Relaxed structures from a DFT study of an adlayer of atomic C on Si-terminated MnP-type RhSi(011) (axes b < a < c)

They can include metastable forms and reference structures, such as a clean host or a free molecule. Learned potentials proposed many of the starting structures, and made any amorphous part.

A slab (CRh48Si48), relaxed in rev-vdW-DF2 with the first 48 atoms held:
97
Lattice="13.2151 0 0 -5.5688 11.9845 0 0 0 22.5" pbc="T T F"
Si 12.645 1.027 6
Si 5.431 1.414 6
Si 7.949 4.023 6
Si 0.735 4.41 6
Si 3.253 7.019 6
Si 9.255 7.406 6
Si -1.443 10.016 6
Si 4.559 10.403 6
Rh 10.353 0.718 6.726
Rh 1.421 2.201 6.726
Rh 5.657 3.714 6.726
Rh 9.94 5.197 6.726
Rh 0.961 6.71 6.726
Rh 5.244 8.194 6.726
Rh -3.735 9.707 6.726
Rh 0.548 11.19 6.726
Rh 3.475 0.243 6.992
Rh 7.711 1.756 6.992
Rh -1.221 3.239 6.992
Rh 3.015 4.752 6.992
Rh 7.298 6.235 6.992
Rh -1.681 7.748 6.992
Rh 2.602 9.231 6.992
Rh 6.838 10.744 6.992
Si 3.701 2.543 7.718
Si 9.702 2.93 7.718
Si -0.995 5.539 7.718
Si 5.006 5.926 7.718
Si 7.524 8.535 7.718
Si 0.31 8.922 7.718
Si 2.828 11.531 7.718
Si -4.386 11.918 7.718
Si 0.161 2.173 8.795
Si 6.162 2.559 8.795
Si 8.68 5.169 8.795
Si 1.466 5.556 8.795
Si 3.984 8.165 8.795
Si -3.23 8.552 8.795
Si -0.712 11.161 8.795
Si 5.289 11.548 8.795
Rh 6.848 0.35 9.521
Rh 11.084 1.863 9.521
Rh 2.152 3.346 9.521
Rh 6.388 4.859 9.521
Rh -2.544 6.343 9.521
Rh 1.692 7.856 9.521
Rh 5.975 9.339 9.521
Rh -3.004 10.852 9.521
Rh 4.225 1.383 9.728
Rh 8.441 2.925 9.728
Rh -0.47 4.389 9.738
Rh 3.743 5.931 9.702
Rh -0.951 8.915 9.729
Rh 3.352 10.383 9.736
Rh 8.036 7.38 9.758
Rh 7.585 11.922 9.755
Si 4.437 3.72 10.373
Si 9.129 0.711 10.472
Si 1.937 1.083 10.533
Si 10.446 4.08 10.484
Si -0.273 6.703 10.464
Si 5.761 7.053 10.511
Si 8.253 9.697 10.49
Si 1.062 10.059 10.485
Si 5.603 0.405 11.644
Si 2.326 6.791 11.623
Si 11.736 0.808 11.68
Si 0.948 3.419 11.688
Si 6.963 3.815 11.694
Si 9.403 6.45 11.682
Si 4.755 9.45 11.671
Si -2.383 9.789 11.669
Rh 3.024 4.56 12.102
Rh 7.692 1.578 12.227
Rh -1.685 7.565 12.249
Rh 3.301 0.16 12.299
Rh 4.982 2.593 12.328
Rh -1.374 3.171 12.27
Rh 2.454 9.152 12.272
Rh 6.852 10.583 12.285
Rh 7.109 6.119 12.359
Rh 9.224 4.16 12.5
Rh 0.327 5.621 12.465
Rh 4.535 7.138 12.501
Rh 8.833 8.63 12.51
Rh -0.148 10.136 12.512
Rh 4.146 11.634 12.491
Rh 0.744 1.207 12.591
Si 9.93 1.951 13.021
Si -1.984 5.342 13.032
Si 0.554 7.921 13.027
Si 1.85 11.329 13.04
Si 6.526 8.335 13.062
Si -4.138 10.928 13.085
Si 2.767 2.338 13.32
Si 5.153 4.904 13.323
C 3.904 3.663 13.885

A slab (CRh48Si48), relaxed in rev-vdW-DF2 with the first 48 atoms held:
97
Lattice="13.2151 0 0 -5.5688 11.9845 0 0 0 22.5" pbc="T T F"
Si 12.645 1.027 6
Si 5.431 1.414 6
Si 7.949 4.023 6
Si 0.735 4.41 6
Si 3.253 7.019 6
Si 9.255 7.406 6
Si -1.443 10.016 6
Si 4.559 10.403 6
Rh 10.353 0.718 6.726
Rh 1.421 2.201 6.726
Rh 5.657 3.714 6.726
Rh 9.94 5.197 6.726
Rh 0.961 6.71 6.726
Rh 5.244 8.194 6.726
Rh -3.735 9.707 6.726
Rh 0.548 11.19 6.726
Rh 3.475 0.243 6.992
Rh 7.711 1.756 6.992
Rh -1.221 3.239 6.992
Rh 3.015 4.752 6.992
Rh 7.298 6.235 6.992
Rh -1.681 7.748 6.992
Rh 2.602 9.231 6.992
Rh 6.838 10.744 6.992
Si 3.701 2.543 7.718
Si 9.702 2.93 7.718
Si -0.995 5.539 7.718
Si 5.006 5.926 7.718
Si 7.524 8.535 7.718
Si 0.31 8.922 7.718
Si 2.828 11.531 7.718
Si -4.386 11.918 7.718
Si 0.161 2.173 8.795
Si 6.162 2.559 8.795
Si 8.68 5.169 8.795
Si 1.466 5.556 8.795
Si 3.984 8.165 8.795
Si -3.23 8.552 8.795
Si -0.712 11.161 8.795
Si 5.289 11.548 8.795
Rh 6.848 0.35 9.521
Rh 11.084 1.863 9.521
Rh 2.152 3.346 9.521
Rh 6.388 4.859 9.521
Rh -2.544 6.343 9.521
Rh 1.692 7.856 9.521
Rh 5.975 9.339 9.521
Rh -3.004 10.852 9.521
Rh 4.224 1.401 9.748
Rh 8.452 2.933 9.736
Rh -0.474 4.397 9.743
Rh 3.75 5.925 9.739
Rh 8.045 7.386 9.732
Rh -0.959 8.898 9.694
Rh 3.352 10.387 9.735
Rh 7.582 11.902 9.748
Si 9.139 0.71 10.479
Si 1.931 1.091 10.507
Si 4.425 3.715 10.485
Si 10.484 4.064 10.526
Si -0.273 6.709 10.511
Si 5.756 7.074 10.506
Si 8.294 9.66 10.548
Si 1.046 10.069 10.499
Si 9.409 6.371 11.549
Si 6.994 3.811 11.648
Si -2.326 9.916 11.619
Si 5.636 0.5 11.682
Si 11.75 0.837 11.668
Si 0.893 3.525 11.69
Si 2.295 6.815 11.673
Si 4.782 9.47 11.662
Rh 3.34 0.226 12.33
Rh 7.739 1.596 12.257
Rh 3.01 4.624 12.264
Rh 7.146 6.193 12.314
Rh -1.598 7.813 12.281
Rh 2.471 9.178 12.272
Rh 6.93 10.564 12.282
Rh -1.383 3.208 12.37
Rh 0.738 1.2 12.533
Rh 5.019 2.681 12.518
Rh 9.196 4.117 12.477
Rh 4.55 7.194 12.527
Rh 4.194 11.642 12.502
Rh 0.25 5.701 12.562
Rh -0.104 10.222 12.558
Rh 8.965 8.592 12.761
Si 1.89 11.368 13.036
Si 9.961 1.95 13.08
Si 2.709 2.41 13.059
Si 5.24 4.977 13.054
Si 0.588 7.992 13.142
Si 6.579 8.363 13.069
Si -4.1 10.97 13.107
Si -2.053 5.357 13.348
C -3.071 6.907 13.278

A slab (C4Rh48Si48), relaxed in rev-vdW-DF2 with the first 48 atoms held:
100
Lattice="13.2151 0 0 -5.5688 11.9845 0 0 0 22.5" pbc="T T F"
Si 12.645 1.027 6
Si 5.431 1.414 6
Si 7.949 4.023 6
Si 0.735 4.41 6
Si 3.253 7.019 6
Si 9.255 7.406 6
Si -1.443 10.016 6
Si 4.559 10.403 6
Rh 10.353 0.718 6.726
Rh 1.421 2.201 6.726
Rh 5.657 3.714 6.726
Rh 9.94 5.197 6.726
Rh 0.961 6.71 6.726
Rh 5.244 8.194 6.726
Rh -3.735 9.707 6.726
Rh 0.548 11.19 6.726
Rh 3.475 0.243 6.992
Rh 7.711 1.756 6.992
Rh -1.221 3.239 6.992
Rh 3.015 4.752 6.992
Rh 7.298 6.235 6.992
Rh -1.681 7.748 6.992
Rh 2.602 9.231 6.992
Rh 6.838 10.744 6.992
Si 3.701 2.543 7.718
Si 9.702 2.93 7.718
Si -0.995 5.539 7.718
Si 5.006 5.926 7.718
Si 7.524 8.535 7.718
Si 0.31 8.922 7.718
Si 2.828 11.531 7.718
Si -4.386 11.918 7.718
Si 0.161 2.173 8.795
Si 6.162 2.559 8.795
Si 8.68 5.169 8.795
Si 1.466 5.556 8.795
Si 3.984 8.165 8.795
Si -3.23 8.552 8.795
Si -0.712 11.161 8.795
Si 5.289 11.548 8.795
Rh 6.848 0.35 9.521
Rh 11.084 1.863 9.521
Rh 2.152 3.346 9.521
Rh 6.388 4.859 9.521
Rh -2.544 6.343 9.521
Rh 1.692 7.856 9.521
Rh 5.975 9.339 9.521
Rh -3.004 10.852 9.521
Rh 8.457 2.955 9.732
Rh 3.761 5.951 9.732
Rh -0.935 8.947 9.732
Rh 3.345 10.355 9.75
Rh 7.584 11.944 9.732
Rh 4.218 1.366 9.75
Rh -0.478 4.362 9.75
Rh 8.041 7.359 9.75
Si 9.127 0.724 10.364
Si 4.431 3.72 10.364
Si -0.265 6.716 10.364
Si 8.254 9.713 10.364
Si 1.954 1.043 10.559
Si 10.473 4.039 10.559
Si 5.777 7.035 10.559
Si 1.081 10.031 10.559
Si 5.604 0.358 11.689
Si 11.684 0.81 11.666
Si 0.908 3.354 11.689
Si 6.988 3.806 11.666
Si 9.427 6.35 11.689
Si 2.292 6.802 11.666
Si 4.731 9.346 11.689
Si -2.404 9.799 11.666
Rh 7.694 1.559 12.102
Rh 2.998 4.555 12.102
Rh -1.698 7.551 12.102
Rh 6.821 10.547 12.102
Rh 4.976 2.566 12.307
Rh 0.28 5.562 12.307
Rh 8.799 8.558 12.307
Rh 4.104 11.554 12.307
Rh 3.276 0.099 12.404
Rh -1.42 3.095 12.404
Rh 7.099 6.091 12.404
Rh 2.404 9.087 12.404
Rh 0.724 1.154 12.579
Rh 9.242 4.15 12.579
Rh 4.547 7.146 12.579
Rh -0.149 10.142 12.579
Si 9.853 1.864 13.315
Si 2.746 2.313 13.325
Si 5.157 4.861 13.315
Si -1.95 5.309 13.325
Si 0.461 7.857 13.316
Si 6.569 8.305 13.325
Si -4.235 10.853 13.315
Si 1.873 11.301 13.325
C 8.592 0.635 13.864
C 3.897 3.631 13.865
C -0.8 6.627 13.864
C 7.72 9.623 13.865

A slab (C4Rh48Si48), relaxed in rev-vdW-DF2 with the first 48 atoms held:
100
Lattice="13.2151 0 0 -5.5688 11.9845 0 0 0 22.5" pbc="T T F"
Si 12.645 1.027 6
Si 5.431 1.414 6
Si 7.949 4.023 6
Si 0.735 4.41 6
Si 3.253 7.019 6
Si 9.255 7.406 6
Si -1.443 10.016 6
Si 4.559 10.403 6
Rh 10.353 0.718 6.726
Rh 1.421 2.201 6.726
Rh 5.657 3.714 6.726
Rh 9.94 5.197 6.726
Rh 0.961 6.71 6.726
Rh 5.244 8.194 6.726
Rh -3.735 9.707 6.726
Rh 0.548 11.19 6.726
Rh 3.475 0.243 6.992
Rh 7.711 1.756 6.992
Rh -1.221 3.239 6.992
Rh 3.015 4.752 6.992
Rh 7.298 6.235 6.992
Rh -1.681 7.748 6.992
Rh 2.602 9.231 6.992
Rh 6.838 10.744 6.992
Si 3.701 2.543 7.718
Si 9.702 2.93 7.718
Si -0.995 5.539 7.718
Si 5.006 5.926 7.718
Si 7.524 8.535 7.718
Si 0.31 8.922 7.718
Si 2.828 11.531 7.718
Si -4.386 11.918 7.718
Si 0.161 2.173 8.795
Si 6.162 2.559 8.795
Si 8.68 5.169 8.795
Si 1.466 5.556 8.795
Si 3.984 8.165 8.795
Si -3.23 8.552 8.795
Si -0.712 11.161 8.795
Si 5.289 11.548 8.795
Rh 6.848 0.35 9.521
Rh 11.084 1.863 9.521
Rh 2.152 3.346 9.521
Rh 6.388 4.859 9.521
Rh -2.544 6.343 9.521
Rh 1.692 7.856 9.521
Rh 5.975 9.339 9.521
Rh -3.004 10.852 9.521
Rh 4.22 1.373 9.741
Rh 8.422 2.908 9.741
Rh -0.447 4.418 9.741
Rh 3.759 5.95 9.741
Rh 8.044 7.365 9.741
Rh -0.97 8.9 9.741
Rh 3.376 10.411 9.741
Rh 7.582 11.943 9.741
Si 4.432 3.714 10.379
Si 10.456 4.086 10.378
Si 8.255 9.706 10.378
Si 1.064 10.078 10.379
Si 9.089 0.72 10.543
Si 1.955 1.056 10.543
Si -0.302 6.713 10.543
Si 5.778 7.048 10.543
Si 5.59 0.339 11.69
Si 11.679 0.81 11.663
Si 0.945 3.443 11.663
Si 6.907 3.714 11.69
Si 9.413 6.331 11.69
Si 2.288 6.803 11.663
Si 4.769 9.436 11.663
Si -2.484 9.706 11.689
Rh -1.387 3.166 12.119
Rh 3.02 4.571 12.119
Rh 2.437 9.159 12.119
Rh 6.843 10.563 12.119
Rh 4.932 2.537 12.336
Rh 9.178 4.044 12.336
Rh 8.755 8.53 12.336
Rh -0.214 10.036 12.336
Rh 3.249 0.057 12.357
Rh 7.638 1.473 12.356
Rh 7.073 6.049 12.356
Rh -1.754 7.464 12.356
Rh 0.721 1.188 12.548
Rh 0.337 5.649 12.548
Rh 4.545 7.18 12.549
Rh 4.16 11.641 12.549
Si 9.903 1.942 13.326
Si 2.721 2.308 13.326
Si 5.135 4.864 13.344
Si -2.013 5.209 13.343
Si 0.512 7.934 13.326
Si 6.544 8.302 13.326
Si -4.255 10.856 13.342
Si 1.81 11.201 13.343
C 10.613 3.542 13.89
C 3.871 3.627 13.891
C 1.222 9.534 13.891
C 7.695 9.62 13.89

A slab (C4Rh48Si48), relaxed in rev-vdW-DF2 with the first 48 atoms held:
100
Lattice="13.2151 0 0 -5.5688 11.9845 0 0 0 22.5" pbc="T T F"
Si 12.645 1.027 6
Si 5.431 1.414 6
Si 7.949 4.023 6
Si 0.735 4.41 6
Si 3.253 7.019 6
Si 9.255 7.406 6
Si -1.443 10.016 6
Si 4.559 10.403 6
Rh 10.353 0.718 6.726
Rh 1.421 2.201 6.726
Rh 5.657 3.714 6.726
Rh 9.94 5.197 6.726
Rh 0.961 6.71 6.726
Rh 5.244 8.194 6.726
Rh -3.735 9.707 6.726
Rh 0.548 11.19 6.726
Rh 3.475 0.243 6.992
Rh 7.711 1.756 6.992
Rh -1.221 3.239 6.992
Rh 3.015 4.752 6.992
Rh 7.298 6.235 6.992
Rh -1.681 7.748 6.992
Rh 2.602 9.231 6.992
Rh 6.838 10.744 6.992
Si 3.701 2.543 7.718
Si 9.702 2.93 7.718
Si -0.995 5.539 7.718
Si 5.006 5.926 7.718
Si 7.524 8.535 7.718
Si 0.31 8.922 7.718
Si 2.828 11.531 7.718
Si -4.386 11.918 7.718
Si 0.161 2.173 8.795
Si 6.162 2.559 8.795
Si 8.68 5.169 8.795
Si 1.466 5.556 8.795
Si 3.984 8.165 8.795
Si -3.23 8.552 8.795
Si -0.712 11.161 8.795
Si 5.289 11.548 8.795
Rh 6.848 0.35 9.521
Rh 11.084 1.863 9.521
Rh 2.152 3.346 9.521
Rh 6.388 4.859 9.521
Rh -2.544 6.343 9.521
Rh 1.692 7.856 9.521
Rh 5.975 9.339 9.521
Rh -3.004 10.852 9.521
Rh 4.238 1.38 9.717
Rh 8.455 2.956 9.74
Rh -0.474 4.363 9.746
Rh 3.737 5.937 9.699
Rh -0.936 8.942 9.736
Rh 7.57 11.918 9.741
Rh 8.046 7.393 9.794
Rh 3.347 10.36 9.754
Si 9.129 0.726 10.381
Si 1.926 1.096 10.441
Si 4.42 3.735 10.362
Si -0.265 6.713 10.364
Si 10.473 4.053 10.547
Si 5.753 7.04 10.519
Si 8.243 9.707 10.5
Si 1.087 10.023 10.557
Si 5.638 0.36 11.642
Si -2.412 9.758 11.65
Si 11.659 0.768 11.7
Si 0.928 3.338 11.715
Si 6.957 3.795 11.68
Si 9.424 6.399 11.71
Si 2.274 6.794 11.656
Si 4.686 9.352 11.675
Rh 3.301 0.101 12.118
Rh 7.689 1.563 12.11
Rh 2.96 4.552 12.082
Rh -1.687 7.537 12.117
Rh 4.939 2.558 12.283
Rh 0.273 5.553 12.307
Rh 6.815 10.526 12.259
Rh 4.075 11.547 12.331
Rh -1.415 3.072 12.362
Rh 7.108 6.088 12.353
Rh 2.382 9.074 12.422
Rh 0.752 1.121 12.496
Rh 4.519 7.093 12.525
Rh 8.842 8.613 12.527
Rh 9.244 4.155 12.556
Rh -0.157 10.139 12.558
Si 6.503 8.298 13.083
Si 9.839 1.868 13.32
Si 5.051 4.802 13.336
Si -1.954 5.288 13.314
Si 0.453 7.846 13.334
Si -4.209 10.857 13.323
Si 1.848 11.307 13.334
Si 2.764 2.013 13.551
C 3.783 3.512 13.807
C 8.572 0.642 13.878
C -0.801 6.602 13.875
C 2.268 0.291 14.004

A slab (C4Rh48Si48), relaxed in rev-vdW-DF2 with the first 48 atoms held:
100
Lattice="13.2151 0 0 -5.5688 11.9845 0 0 0 22.5" pbc="T T F"
Si 12.645 1.027 6
Si 5.431 1.414 6
Si 7.949 4.023 6
Si 0.735 4.41 6
Si 3.253 7.019 6
Si 9.255 7.406 6
Si -1.443 10.016 6
Si 4.559 10.403 6
Rh 10.353 0.718 6.726
Rh 1.421 2.201 6.726
Rh 5.657 3.714 6.726
Rh 9.94 5.197 6.726
Rh 0.961 6.71 6.726
Rh 5.244 8.194 6.726
Rh -3.735 9.707 6.726
Rh 0.548 11.19 6.726
Rh 3.475 0.243 6.992
Rh 7.711 1.756 6.992
Rh -1.221 3.239 6.992
Rh 3.015 4.752 6.992
Rh 7.298 6.235 6.992
Rh -1.681 7.748 6.992
Rh 2.602 9.231 6.992
Rh 6.838 10.744 6.992
Si 3.701 2.543 7.718
Si 9.702 2.93 7.718
Si -0.995 5.539 7.718
Si 5.006 5.926 7.718
Si 7.524 8.535 7.718
Si 0.31 8.922 7.718
Si 2.828 11.531 7.718
Si -4.386 11.918 7.718
Si 0.161 2.173 8.795
Si 6.162 2.559 8.795
Si 8.68 5.169 8.795
Si 1.466 5.556 8.795
Si 3.984 8.165 8.795
Si -3.23 8.552 8.795
Si -0.712 11.161 8.795
Si 5.289 11.548 8.795
Rh 6.848 0.35 9.521
Rh 11.084 1.863 9.521
Rh 2.152 3.346 9.521
Rh 6.388 4.859 9.521
Rh -2.544 6.343 9.521
Rh 1.692 7.856 9.521
Rh 5.975 9.339 9.521
Rh -3.004 10.852 9.521
Rh -0.467 4.37 9.727
Rh 3.747 5.932 9.741
Rh 8.062 7.37 9.71
Rh -0.956 8.934 9.715
Rh 7.577 11.935 9.719
Rh 4.217 1.386 9.774
Rh 8.451 2.94 9.757
Rh 3.35 10.37 9.764
Si -0.265 6.719 10.362
Si 8.244 9.72 10.37
Si 9.116 0.709 10.456
Si 4.439 3.71 10.451
Si 10.462 4.066 10.507
Si 5.76 7.09 10.451
Si 1.07 10.045 10.492
Si 1.952 1.032 10.565
Si 11.718 0.776 11.638
Si 9.449 6.35 11.637
Si 5.538 0.42 11.701
Si 0.918 3.316 11.673
Si 6.932 3.775 11.714
Si 2.28 6.765 11.661
Si -2.458 9.766 11.67
Si 4.768 9.36 11.75
Rh 2.955 4.53 12.134
Rh 7.133 6.093 12.124
Rh -1.711 7.529 12.091
Rh 6.809 10.542 12.104
Rh 7.669 1.557 12.234
Rh -1.409 3.124 12.279
Rh 0.27 5.542 12.287
Rh 8.762 8.545 12.297
Rh 2.427 9.057 12.322
Rh 3.261 0.065 12.4
Rh 4.957 2.64 12.49
Rh 9.227 4.147 12.539
Rh 4.589 7.098 12.496
Rh -0.177 10.08 12.471
Rh 4.117 11.586 12.453
Rh 0.717 1.111 12.585
Si 9.916 1.896 13.028
Si 1.813 11.283 13.013
Si -1.956 5.288 13.296
Si 0.447 7.848 13.28
Si 2.658 2.224 13.385
Si -4.355 10.746 13.399
Si 4.95 4.779 13.593
Si 6.556 7.918 13.602
C -0.801 6.606 13.845
C 7.566 9.443 13.809
C 3.565 3.654 14.008
C 6.03 6.183 13.97

A slab (C8Rh48Si48), relaxed in rev-vdW-DF2 with the first 48 atoms held:
104
Lattice="13.2151 0 0 -5.5688 11.9845 0 0 0 22.5" pbc="T T F"
Si 12.645 1.027 6
Si 5.431 1.414 6
Si 7.949 4.023 6
Si 0.735 4.41 6
Si 3.253 7.019 6
Si 9.255 7.406 6
Si -1.443 10.016 6
Si 4.559 10.403 6
Rh 10.353 0.718 6.726
Rh 1.421 2.201 6.726
Rh 5.657 3.714 6.726
Rh 9.94 5.197 6.726
Rh 0.961 6.71 6.726
Rh 5.244 8.194 6.726
Rh -3.735 9.707 6.726
Rh 0.548 11.19 6.726
Rh 3.475 0.243 6.992
Rh 7.711 1.756 6.992
Rh -1.221 3.239 6.992
Rh 3.015 4.752 6.992
Rh 7.298 6.235 6.992
Rh -1.681 7.748 6.992
Rh 2.602 9.231 6.992
Rh 6.838 10.744 6.992
Si 3.701 2.543 7.718
Si 9.702 2.93 7.718
Si -0.995 5.539 7.718
Si 5.006 5.926 7.718
Si 7.524 8.535 7.718
Si 0.31 8.922 7.718
Si 2.828 11.531 7.718
Si -4.386 11.918 7.718
Si 0.161 2.173 8.795
Si 6.162 2.559 8.795
Si 8.68 5.169 8.795
Si 1.466 5.556 8.795
Si 3.984 8.165 8.795
Si -3.23 8.552 8.795
Si -0.712 11.161 8.795
Si 5.289 11.548 8.795
Rh 6.848 0.35 9.521
Rh 11.084 1.863 9.521
Rh 2.152 3.346 9.521
Rh 6.388 4.859 9.521
Rh -2.544 6.343 9.521
Rh 1.692 7.856 9.521
Rh 5.975 9.339 9.521
Rh -3.004 10.852 9.521
Rh 4.243 1.385 9.743
Rh 8.424 2.933 9.743
Rh -0.453 4.381 9.743
Rh 3.728 5.93 9.743
Rh 8.066 7.377 9.743
Rh -0.968 8.925 9.743
Rh 3.37 10.373 9.743
Rh 7.551 11.922 9.743
Si 9.115 0.726 10.441
Si 1.949 1.082 10.442
Si 4.419 3.722 10.441
Si 10.468 4.078 10.441
Si -0.277 6.718 10.441
Si 5.772 7.074 10.442
Si 8.242 9.714 10.441
Si 1.076 10.07 10.442
Si 5.592 0.309 11.689
Si 11.575 0.707 11.688
Si 0.896 3.305 11.688
Si 6.879 3.703 11.688
Si 9.415 6.301 11.688
Si 2.183 6.699 11.688
Si 4.719 9.297 11.688
Si -2.513 9.696 11.688
Rh 3.283 0.03 12.135
Rh 7.6 1.492 12.135
Rh 11.802 3.027 12.135
Rh 2.904 4.488 12.135
Rh 7.106 6.023 12.135
Rh -1.792 7.484 12.135
Rh 2.41 9.019 12.135
Rh 6.727 10.48 12.134
Rh 0.7 1.018 12.425
Rh 4.888 2.562 12.425
Rh 9.219 4.015 12.425
Rh 0.192 5.558 12.425
Rh 4.523 7.011 12.426
Rh 8.712 8.555 12.425
Rh -0.173 10.008 12.426
Rh 4.015 11.55 12.425
Si 9.5 1.599 13.619
Si 2.578 1.799 13.619
Si 4.804 4.596 13.619
Si -2.116 4.796 13.618
Si 0.108 7.591 13.619
Si 6.401 7.791 13.619
Si -4.588 10.588 13.618
Si 1.707 10.788 13.619
C 2.054 0.046 13.905
C 8.132 0.384 13.904
C 10.571 3.043 13.903
C 3.437 3.379 13.903
C 5.877 6.038 13.905
C -1.26 6.376 13.905
C 1.179 9.035 13.903
C 7.26 9.371 13.903

A slab (C8Rh48Si48), relaxed in rev-vdW-DF2 with the first 48 atoms held:
104
Lattice="13.2151 0 0 -5.5688 11.9845 0 0 0 22.5" pbc="T T F"
Si 12.645 1.027 6
Si 5.431 1.414 6
Si 7.949 4.023 6
Si 0.735 4.41 6
Si 3.253 7.019 6
Si 9.255 7.406 6
Si -1.443 10.016 6
Si 4.559 10.403 6
Rh 10.353 0.718 6.726
Rh 1.421 2.201 6.726
Rh 5.657 3.714 6.726
Rh 9.94 5.197 6.726
Rh 0.961 6.71 6.726
Rh 5.244 8.194 6.726
Rh -3.735 9.707 6.726
Rh 0.548 11.19 6.726
Rh 3.475 0.243 6.992
Rh 7.711 1.756 6.992
Rh -1.221 3.239 6.992
Rh 3.015 4.752 6.992
Rh 7.298 6.235 6.992
Rh -1.681 7.748 6.992
Rh 2.602 9.231 6.992
Rh 6.838 10.744 6.992
Si 3.701 2.543 7.718
Si 9.702 2.93 7.718
Si -0.995 5.539 7.718
Si 5.006 5.926 7.718
Si 7.524 8.535 7.718
Si 0.31 8.922 7.718
Si 2.828 11.531 7.718
Si -4.386 11.918 7.718
Si 0.161 2.173 8.795
Si 6.162 2.559 8.795
Si 8.68 5.169 8.795
Si 1.466 5.556 8.795
Si 3.984 8.165 8.795
Si -3.23 8.552 8.795
Si -0.712 11.161 8.795
Si 5.289 11.548 8.795
Rh 6.848 0.35 9.521
Rh 11.084 1.863 9.521
Rh 2.152 3.346 9.521
Rh 6.388 4.859 9.521
Rh -2.544 6.343 9.521
Rh 1.692 7.856 9.521
Rh 5.975 9.339 9.521
Rh -3.004 10.852 9.521
Rh 8.427 2.939 9.74
Rh -0.456 4.379 9.743
Rh 3.729 5.924 9.748
Rh 8.062 7.389 9.74
Rh -0.955 8.925 9.736
Rh 3.368 10.375 9.739
Rh 4.232 1.387 9.761
Rh 7.564 11.93 9.759
Si 9.119 0.73 10.439
Si 4.426 3.716 10.439
Si -0.276 6.712 10.443
Si 5.769 7.077 10.437
Si 8.246 9.704 10.44
Si 1.08 10.075 10.448
Si 1.952 1.057 10.514
Si 10.463 4.088 10.451
Si -2.439 9.708 11.617
Si 5.615 0.324 11.715
Si 11.606 0.737 11.695
Si 0.869 3.287 11.668
Si 6.89 3.75 11.684
Si 9.414 6.384 11.696
Si 2.181 6.702 11.686
Si 4.721 9.309 11.668
Rh 7.613 1.525 12.132
Rh 2.889 4.467 12.131
Rh 7.133 6.087 12.143
Rh -1.78 7.508 12.137
Rh 2.423 9.028 12.139
Rh 6.691 10.478 12.108
Rh 11.789 3.06 12.152
Rh 3.293 0.021 12.296
Rh 4.909 2.569 12.428
Rh 9.216 4.068 12.437
Rh 0.197 5.563 12.431
Rh 4.516 7.009 12.418
Rh -0.143 10.026 12.449
Rh 4.034 11.579 12.425
Rh 0.71 1.022 12.526
Rh 8.759 8.689 12.513
C -3.472 10.548 13.072
Si 2.627 2.076 13.404
Si 9.507 1.631 13.616
Si 4.878 4.667 13.564
Si -2.119 4.827 13.638
Si 0.132 7.606 13.623
Si 6.34 7.825 13.631
Si 1.75 10.787 13.637
C 7.206 9.395 13.827
C 8.149 0.403 13.898
C 10.564 3.079 13.922
C 5.929 6.073 13.943
C -1.24 6.398 13.908
C 1.214 9.038 13.928
C 3.517 3.527 13.983
Si -5.015 10.956 14.086

A slab (C8Rh48Si48), relaxed in rev-vdW-DF2 with the first 48 atoms held:
104
Lattice="13.2151 0 0 -5.5688 11.9845 0 0 0 22.5" pbc="T T F"
Si 12.645 1.027 6
Si 5.431 1.414 6
Si 7.949 4.023 6
Si 0.735 4.41 6
Si 3.253 7.019 6
Si 9.255 7.406 6
Si -1.443 10.016 6
Si 4.559 10.403 6
Rh 10.353 0.718 6.726
Rh 1.421 2.201 6.726
Rh 5.657 3.714 6.726
Rh 9.94 5.197 6.726
Rh 0.961 6.71 6.726
Rh 5.244 8.194 6.726
Rh -3.735 9.707 6.726
Rh 0.548 11.19 6.726
Rh 3.475 0.243 6.992
Rh 7.711 1.756 6.992
Rh -1.221 3.239 6.992
Rh 3.015 4.752 6.992
Rh 7.298 6.235 6.992
Rh -1.681 7.748 6.992
Rh 2.602 9.231 6.992
Rh 6.838 10.744 6.992
Si 3.701 2.543 7.718
Si 9.702 2.93 7.718
Si -0.995 5.539 7.718
Si 5.006 5.926 7.718
Si 7.524 8.535 7.718
Si 0.31 8.922 7.718
Si 2.828 11.531 7.718
Si -4.386 11.918 7.718
Si 0.161 2.173 8.795
Si 6.162 2.559 8.795
Si 8.68 5.169 8.795
Si 1.466 5.556 8.795
Si 3.984 8.165 8.795
Si -3.23 8.552 8.795
Si -0.712 11.161 8.795
Si 5.289 11.548 8.795
Rh 6.848 0.35 9.521
Rh 11.084 1.863 9.521
Rh 2.152 3.346 9.521
Rh 6.388 4.859 9.521
Rh -2.544 6.343 9.521
Rh 1.692 7.856 9.521
Rh 5.975 9.339 9.521
Rh -3.004 10.852 9.521
Rh 8.431 2.932 9.74
Rh -0.454 4.384 9.741
Rh 8.072 7.378 9.738
Rh -0.961 8.929 9.742
Rh 3.351 10.385 9.726
Rh 4.233 1.387 9.78
Rh 3.749 5.939 9.755
Rh 7.568 11.93 9.804
Si 4.432 3.713 10.436
Si 10.475 4.066 10.447
Si 5.781 7.067 10.438
Si 8.213 9.729 10.432
Si 9.127 0.73 10.458
Si 1.965 1.048 10.543
Si -0.268 6.716 10.45
Si 1.058 10.081 10.463
Si 4.659 9.41 11.536
Si -2.438 9.737 11.65
Si 5.6 0.336 11.742
Si 11.627 0.716 11.732
Si 0.91 3.35 11.661
Si 6.94 3.746 11.664
Si 9.472 6.269 11.665
Si 2.221 6.73 11.689
Rh 2.956 4.524 12.147
Rh 7.136 6.057 12.145
Rh -1.746 7.504 12.142
Rh 2.412 9.043 12.133
Rh 7.626 1.523 12.155
Rh -1.387 3.049 12.154
Rh 8.809 8.493 12.284
Rh 3.289 0.057 12.359
Rh 0.234 5.58 12.441
Rh 6.777 10.418 12.383
Rh 0.692 1.057 12.539
Rh 4.961 2.621 12.459
Rh 9.253 4.034 12.453
Rh 4.574 7.072 12.476
Rh -0.158 10.043 12.474
Rh 4.058 11.598 12.467
C 5.546 8.842 13.05
Si 2.656 2.222 13.317
Si -4.163 10.809 13.358
Si -2.073 4.809 13.644
Si 4.971 4.783 13.565
Si 0.135 7.616 13.639
Si 9.503 1.644 13.662
Si 1.732 10.811 13.656
C 8.141 0.417 13.938
C 10.618 3.057 13.936
C 6.035 6.219 13.936
C -1.228 6.397 13.916
Si 6.862 7.909 13.862
C 1.205 9.057 13.925
C 3.609 3.612 13.991
C 8.076 9.378 13.982
